Relaxed structures: AlSb/Al0.4375Ga0.5625Sb on InAs(110)

Each layer is strained to the substrate's lattice, and an alloy is one quasirandom cell.

A superlattice of the two layers (Al46Ga18Sb64), relaxed in r2SCAN:
128
Lattice="8.6069 0 0 0 12.172 0 0 0 35.0168" pbc="T T T"
Al 4.305 0.009 1.101
Al 8.606 0.009 1.099
Sb 6.456 4.548 1.094
Sb 2.152 4.551 1.094
Al 4.306 6.091 1.095
Al 8.605 6.091 1.096
Sb 2.152 10.642 1.104
Sb 6.456 10.637 1.094
Sb 0 1.509 3.297
Sb 4.304 1.509 3.298
Al 2.152 3.051 3.293
Al 6.456 3.05 3.293
Sb 0 7.594 3.295
Sb 4.304 7.594 3.294
Al 2.152 9.137 3.298
Al 6.456 9.137 3.293
Al 0.001 0.008 5.494
Al 4.304 0.008 5.494
Sb 2.152 4.553 5.491
Sb 6.456 4.553 5.491
Al 0 6.094 5.492
Al 4.304 6.094 5.492
Sb 2.152 10.638 5.495
Sb 6.456 10.638 5.492
Sb 0 1.51 7.69
Sb 4.304 1.51 7.69
Al 2.152 3.052 7.689
Al 6.456 3.052 7.689
Sb 0 7.595 7.689
Sb 4.304 7.595 7.69
Al 2.152 9.137 7.691
Al 6.456 9.137 7.689
Al 0 0.008 9.887
Al 4.304 0.008 9.886
Sb 2.152 4.553 9.886
Sb 6.456 4.553 9.887
Al 0 6.094 9.886
Al 4.304 6.095 9.888
Sb 2.152 10.639 9.887
Sb 6.456 10.638 9.886
Sb 0 1.509 12.083
Sb 4.304 1.509 12.083
Al 2.152 3.051 12.082
Al 6.456 3.051 12.084
Sb 0 7.595 12.083
Sb 4.304 7.595 12.086
Al 2.152 9.137 12.083
Al 6.456 9.137 12.082
Al 0 0.007 14.28
Al 4.304 0.006 14.278
Sb 2.152 4.552 14.277
Sb 6.455 4.553 14.28
Al 0.001 6.094 14.279
Al 4.303 6.093 14.284
Sb 2.153 10.636 14.28
Sb 6.455 10.636 14.279
Sb 0 1.513 16.475
Sb 4.304 1.51 16.472
Al 2.154 3.054 16.474
Al 6.453 3.053 16.478
Sb -0.001 7.594 16.475
Sb 4.304 7.59 16.484
Al 2.153 9.134 16.478
Al 6.454 9.133 16.476
Al 4.307 0.01 18.668
Al 8.603 0.011 18.669
Sb 2.158 4.559 18.666
Sb 6.449 4.552 18.677
Ga 4.306 6.088 18.67
Al 8.605 6.093 18.671
Sb 2.152 10.643 18.667
Sb 6.455 10.636 18.666
Sb 4.311 1.516 20.862
Sb 8.598 1.521 20.86
Al 2.154 3.055 20.861
Ga 6.451 3.053 20.864
Sb 0.001 7.594 20.865
Sb 4.303 7.588 20.855
Al 2.153 9.134 20.855
Al 6.454 9.13 20.86
Ga 4.308 0.015 23.038
Ga 8.602 0.015 23.038
Sb 2.152 4.571 23.043
Sb 6.454 4.562 23.034
Ga 4.307 6.088 23.037
Ga 8.603 6.088 23.039
Sb 2.154 10.664 23.029
Sb 6.453 10.653 23.042
Sb 0 1.532 25.205
Sb 4.303 1.527 25.203
Ga 2.155 3.056 25.204
Ga 6.451 3.055 25.205
Sb 4.31 7.598 25.209
Sb 8.598 7.605 25.203
Al 2.152 9.14 25.205
Ga 6.451 9.132 25.204
Al 4.308 0.011 27.39
Al 8.601 0.013 27.39
Sb 6.448 4.547 27.392
Sb 2.158 4.556 27.383
Ga 4.307 6.084 27.385
Al 8.603 6.09 27.39
Sb 2.151 10.646 27.393
Sb 6.455 10.634 27.382
Sb 4.312 1.516 29.586
Sb 8.596 1.52 29.583
Al 2.154 3.054 29.581
Ga 6.451 3.053 29.581
Sb 0.001 7.592 29.586
Sb 4.303 7.585 29.572
Al 2.153 9.134 29.579
Al 6.453 9.131 29.578
Ga 4.308 0.016 31.763
Ga 8.602 0.017 31.761
Sb 2.152 4.572 31.766
Sb 6.455 4.562 31.753
Ga 4.307 6.089 31.756
Ga 8.603 6.089 31.763
Sb 2.153 10.667 31.753
Sb 6.454 10.655 31.764
Sb 0 1.528 33.929
Sb 4.304 1.527 33.93
Ga 2.153 3.053 33.927
Ga 6.454 3.052 33.924
Sb 4.309 7.605 33.923
Sb 8.6 7.606 33.927
Al 2.151 9.143 33.926
Ga 6.454 9.135 33.926
